Relaxed structures: F-43m CdSe(110) on P4/nmm Ba2OTe(001)

6 cells of CdSe(110) on 6 of Ba2OTe(001), with [1-1-2] along [110]; the film is strained by +1.1% and −4.7% in the plane and +2.1% along its normal. The learned potential PET-MAD placed the film on the substrate, for up to three pairs of terminations. DFT then relaxed up to 6 Å on each side of the interface, with the rest of the substrate held and the rest of the film rigid, and the same atoms of each slab alone.

The interface (48 Ba, 66 Cd, 24 O, 66 Se and 24 Te atoms), relaxed in r2SCAN+rVV10:
228
Lattice="5.0417 5.0417 0 -15.1252 15.1252 0 0 0 56" pbc="T T F"
Ba 0.003 2.524 7.207
Ba -5.038 7.565 7.207
Ba 0.003 7.565 7.207
Ba -10.08 12.607 7.207
Ba -5.038 12.607 7.207
Ba -10.08 17.649 7.207
Te -2.519 5.045 7.529
Te 2.523 5.045 7.529
Te -7.561 10.087 7.529
Te -2.519 10.087 7.529
Te -12.602 15.128 7.529
Te -7.561 15.128 7.529
O 0.005 2.526 9.587
O -5.037 7.567 9.587
O 0.005 7.567 9.587
O -10.079 12.609 9.587
O -5.037 12.609 9.587
O -10.079 17.651 9.587
Ba 2.514 2.521 10.488
Ba -0.006 5.042 10.493
Ba 5.036 5.042 10.493
Ba -2.528 7.563 10.488
Ba 2.514 7.563 10.488
Ba -5.048 10.083 10.493
Ba -0.006 10.083 10.493
Ba -7.57 12.605 10.488
Ba -2.528 12.605 10.488
Ba -10.089 15.125 10.493
Ba -5.048 15.125 10.493
Ba -7.57 17.646 10.488
O -2.521 5.042 11.369
O 2.521 5.042 11.369
O -7.563 10.084 11.369
O -2.521 10.084 11.369
O -12.604 15.125 11.369
O -7.563 15.125 11.369
Te 0 2.521 13.454
Te -5.042 7.563 13.454
Te 0 7.563 13.454
Te -10.084 12.604 13.454
Te -5.042 12.604 13.454
Te -10.084 17.646 13.454
Ba -2.521 5.042 13.808
Ba 2.521 5.042 13.808
Ba -7.563 10.084 13.808
Ba -2.521 10.084 13.808
Ba -12.604 15.125 13.808
Ba -7.563 15.125 13.808
Ba 0 2.521 17.122
Ba -5.042 7.563 17.122
Ba 0 7.563 17.122
Ba -10.084 12.604 17.122
Ba -5.042 12.604 17.122
Ba -10.084 17.646 17.122
Te -2.521 5.042 17.477
Te 2.521 5.042 17.477
Te -7.563 10.084 17.477
Te -2.521 10.084 17.477
Te -12.604 15.125 17.477
Te -7.563 15.125 17.477
O 0 2.521 19.561
O -5.042 7.563 19.561
O 0 7.563 19.561
O -10.084 12.604 19.561
O -5.042 12.604 19.561
O -10.084 17.646 19.561
Ba 2.444 2.445 20.439
Ba -4.994 5.059 20.43
Ba -0.042 5.051 20.399
Ba -4.947 10.088 20.417
Ba -7.544 12.646 20.4
Ba -7.586 17.629 20.392
Ba 4.913 5.004 20.463
Ba 2.479 7.537 20.486
Ba -7.49 7.632 20.461
Ba -2.485 7.602 20.483
Ba -10.037 10.098 20.505
Ba -10.144 15.121 20.484
O -2.49 5.041 21.343
O -2.47 10.221 21.338
O -7.6 15.145 21.34
O 2.402 4.906 21.386
O -7.496 10.211 21.356
O -12.745 15.043 21.351
Te 0.076 7.575 23.201
Te -4.829 7.667 23.273
Te -0.249 2.325 23.368
Te -10.363 17.548 23.416
Te -10.195 12.668 23.48
Ba -2.505 5.089 23.747
Te -4.922 12.851 23.702
Ba 2.252 4.939 23.797
Ba -7.238 10.105 23.794
Ba -2.295 10.15 23.777
Ba -12.774 15.034 23.788
Ba -7.566 15.142 23.785
Cd -0.773 2.057 26.355
Cd -9.956 13.121 26.382
Cd -10.482 17.585 26.365
Se -0.196 4.574 26.491
Se -7.162 7.309 26.481
Cd -4.346 13.793 26.473
Se -1.261 8.453 26.604
Se -8.221 11.195 26.642
Se -14.57 14.981 26.58
Se -8.911 15.539 26.684
Cd -1.953 6.154 27.492
Cd -2.942 10.143 27.541
Se 2.415 6.723 28.499
Se -11.454 13.184 28.643
Se -12.131 17.503 28.564
Cd 1.252 4.346 28.72
Cd -5.896 7.581 28.719
Cd 0.38 8.344 28.683
Se -5.692 13.949 28.741
Cd -6.966 11.666 28.831
Cd -13.264 15.114 28.832
Cd -7.535 15.859 28.858
Se -3.927 5.795 29.02
Se -4.909 9.95 29.101
Cd -1.539 1.714 30.935
Se -0.33 4.076 30.873
Se -1.183 8.204 30.89
Cd -10.072 13.371 30.877
Cd -4.182 14.111 30.889
Cd -10.85 17.63 30.894
Se -7.239 7.335 30.993
Se -14.775 14.977 30.983
Se -8.978 15.762 31.04
Cd -2.273 5.828 31.102
Cd -3.145 9.936 31.077
Se -8.222 11.5 31.101
Cd 0.958 4.144 33.172
Se -3.843 5.694 33.172
Se 2.039 6.535 33.172
Cd -5.764 7.505 33.172
Cd 0.118 8.345 33.172
Se -4.684 9.896 33.172
Cd -6.604 11.707 33.172
Se -11.406 13.257 33.172
Se -5.524 14.097 33.172
Cd -13.327 15.068 33.172
Cd -7.445 15.908 33.172
Se -12.246 17.459 33.172
Cd -1.563 1.623 35.379
Se -0.482 4.014 35.378
Cd -2.403 5.824 35.379
Se -7.205 7.375 35.378
Se -1.323 8.215 35.378
Cd -9.125 9.186 35.379
Cd -3.243 10.026 35.379
Se -8.045 11.577 35.378
Cd -9.966 13.387 35.379
Se -14.767 14.938 35.378
Se -8.885 15.778 35.378
Cd -10.806 17.588 35.379
Cd 0.958 4.144 37.586
Se -3.843 5.694 37.585
Se 2.039 6.535 37.585
Cd -5.764 7.505 37.586
Cd 0.118 8.345 37.586
Se -4.684 9.896 37.585
Cd -6.604 11.707 37.586
Se -11.406 13.257 37.585
Se -5.524 14.097 37.585
Cd -13.327 15.068 37.586
Cd -7.445 15.908 37.586
Se -12.246 17.459 37.585
Cd -1.563 1.623 39.792
Se -0.482 4.014 39.792
Cd -2.403 5.824 39.792
Se -7.205 7.375 39.792
Se -1.323 8.215 39.792
Cd -9.125 9.186 39.792
Cd -3.243 10.026 39.792
Se -8.045 11.577 39.792
Cd -9.966 13.387 39.792
Se -14.767 14.938 39.792
Se -8.885 15.778 39.792
Cd -10.806 17.588 39.792
Cd 0.958 4.144 41.999
Se -3.843 5.694 41.998
Se 2.039 6.535 41.998
Cd -5.764 7.505 41.999
Cd 0.118 8.345 41.999
Se -4.684 9.896 41.998
Cd -6.604 11.707 41.999
Se -11.406 13.257 41.998
Se -5.524 14.097 41.998
Cd -13.327 15.068 41.999
Cd -7.445 15.908 41.999
Se -12.246 17.459 41.998
Cd -1.516 1.614 44.151
Se -0.437 4.011 44.239
Cd -2.356 5.815 44.151
Se -7.159 7.372 44.239
Se -1.277 8.212 44.239
Cd -9.079 9.176 44.151
Cd -3.197 10.017 44.151
Se -8 11.573 44.239
Cd -9.919 13.378 44.151
Se -14.722 14.934 44.239
Se -8.84 15.775 44.239
Cd -10.759 17.579 44.151
Se -3.841 5.709 46.336
Se 2.041 6.55 46.336
Se -4.681 9.911 46.336
Se -11.404 13.272 46.336
Se -5.522 14.112 46.336
Se -12.244 17.474 46.336
Cd 0.953 4.166 46.527
Cd -5.769 7.528 46.527
Cd 0.113 8.368 46.527
Cd -6.609 11.729 46.527
Cd -13.332 15.09 46.527
Cd -7.45 15.93 46.527
Cd -1.087 1.649 48.065
Cd -1.927 5.851 48.065
Cd -8.649 9.212 48.065
Cd -2.767 10.052 48.065
Cd -9.49 13.413 48.065
Cd -10.33 17.615 48.065
Se -0.311 3.998 48.811
Se -7.033 7.359 48.811
Se -1.151 8.2 48.811
Se -7.873 11.561 48.811
Se -14.596 14.922 48.811
Se -8.714 15.762 48.811

The strained slab of F-43m CdSe(110) alone (66 Cd and 66 Se atoms), relaxed in r2SCAN+rVV10:
132
Lattice="5.0417 5.0417 0 -15.1252 15.1252 0 0 0 35.84" pbc="T T F"
Se -0.322 3.991 6.695
Se -7.044 7.353 6.695
Se -1.162 8.193 6.695
Se -7.885 11.554 6.695
Se -14.607 14.915 6.695
Se -8.725 15.755 6.695
Cd -1.098 1.643 7.44
Cd -1.939 5.844 7.44
Cd -8.661 9.205 7.44
Cd -2.779 10.045 7.44
Cd -9.501 13.407 7.44
Cd -10.341 17.608 7.44
Cd 0.941 4.16 8.978
Cd -5.781 7.521 8.978
Cd 0.101 8.361 8.978
Cd -6.621 11.722 8.978
Cd -13.344 15.083 8.978
Cd -7.462 15.924 8.978
Se -3.853 5.702 9.169
Se 2.029 6.543 9.169
Se -4.693 9.904 9.169
Se -11.416 13.265 9.169
Se -5.533 14.105 9.169
Se -12.256 17.467 9.169
Se -0.449 4.003 11.267
Se -7.171 7.364 11.267
Se -1.289 8.205 11.267
Se -8.011 11.566 11.267
Se -14.734 14.927 11.267
Se -8.852 15.767 11.267
Cd -1.527 1.607 11.353
Cd -2.368 5.808 11.353
Cd -9.09 9.169 11.353
Cd -3.208 10.009 11.353
Cd -9.93 13.371 11.353
Cd -10.771 17.572 11.353
Cd 0.947 4.137 13.507
Se -3.855 5.687 13.506
Se 2.027 6.528 13.506
Cd -5.775 7.498 13.507
Cd 0.107 8.338 13.507
Se -4.695 9.889 13.506
Cd -6.616 11.699 13.507
Se -11.417 13.25 13.506
Se -5.535 14.09 13.506
Cd -13.338 15.06 13.507
Cd -7.456 15.901 13.507
Se -12.258 17.451 13.506
Cd -1.574 1.616 15.713
Se -0.494 4.007 15.713
Cd -2.414 5.817 15.713
Se -7.216 7.368 15.713
Se -1.334 8.208 15.713
Cd -9.137 9.178 15.713
Cd -3.255 10.019 15.713
Se -8.056 11.569 15.713
Cd -9.977 13.38 15.713
Se -14.778 14.931 15.713
Se -8.896 15.771 15.713
Cd -10.817 17.581 15.713
Cd 0.947 4.137 17.92
Se -3.855 5.687 17.92
Se 2.027 6.528 17.92
Cd -5.775 7.498 17.92
Cd 0.107 8.338 17.92
Se -4.695 9.889 17.92
Cd -6.616 11.699 17.92
Se -11.417 13.25 17.92
Se -5.535 14.09 17.92
Cd -13.338 15.06 17.92
Cd -7.456 15.901 17.92
Se -12.258 17.451 17.92
Cd -1.574 1.616 20.127
Se -0.494 4.007 20.126
Cd -2.414 5.817 20.127
Se -7.216 7.368 20.126
Se -1.334 8.208 20.126
Cd -9.137 9.178 20.127
Cd -3.255 10.019 20.127
Se -8.056 11.569 20.126
Cd -9.977 13.38 20.127
Se -14.778 14.931 20.126
Se -8.896 15.771 20.126
Cd -10.817 17.581 20.127
Cd 0.947 4.137 22.334
Se -3.855 5.687 22.333
Se 2.027 6.528 22.333
Cd -5.775 7.498 22.334
Cd 0.107 8.338 22.334
Se -4.695 9.889 22.333
Cd -6.616 11.699 22.334
Se -11.417 13.25 22.333
Se -5.535 14.09 22.333
Cd -13.338 15.06 22.334
Cd -7.456 15.901 22.334
Se -12.258 17.451 22.333
Cd -1.527 1.607 24.486
Cd -2.368 5.808 24.486
Cd -9.09 9.169 24.486
Cd -3.208 10.009 24.486
Cd -9.93 13.37 24.486
Cd -10.771 17.572 24.486
Se -0.448 4.003 24.573
Se -7.171 7.364 24.573
Se -1.289 8.205 24.573
Se -8.011 11.566 24.573
Se -14.733 14.927 24.573
Se -8.851 15.767 24.573
Se -3.852 5.702 26.67
Se 2.03 6.542 26.67
Se -4.693 9.904 26.67
Se -11.415 13.265 26.67
Se -5.533 14.105 26.67
Se -12.255 17.466 26.67
Cd 0.942 4.159 26.862
Cd -5.78 7.52 26.862
Cd 0.102 8.361 26.862
Cd -6.621 11.722 26.862
Cd -13.343 15.083 26.862
Cd -7.461 15.923 26.862
Cd -1.098 1.642 28.4
Cd -1.938 5.844 28.4
Cd -8.661 9.205 28.4
Cd -2.779 10.045 28.4
Cd -9.501 13.406 28.4
Cd -10.341 17.608 28.4
Se -0.322 3.991 29.145
Se -7.044 7.352 29.145
Se -1.162 8.193 29.145
Se -7.885 11.554 29.145
Se -14.607 14.915 29.145
Se -8.725 15.755 29.145
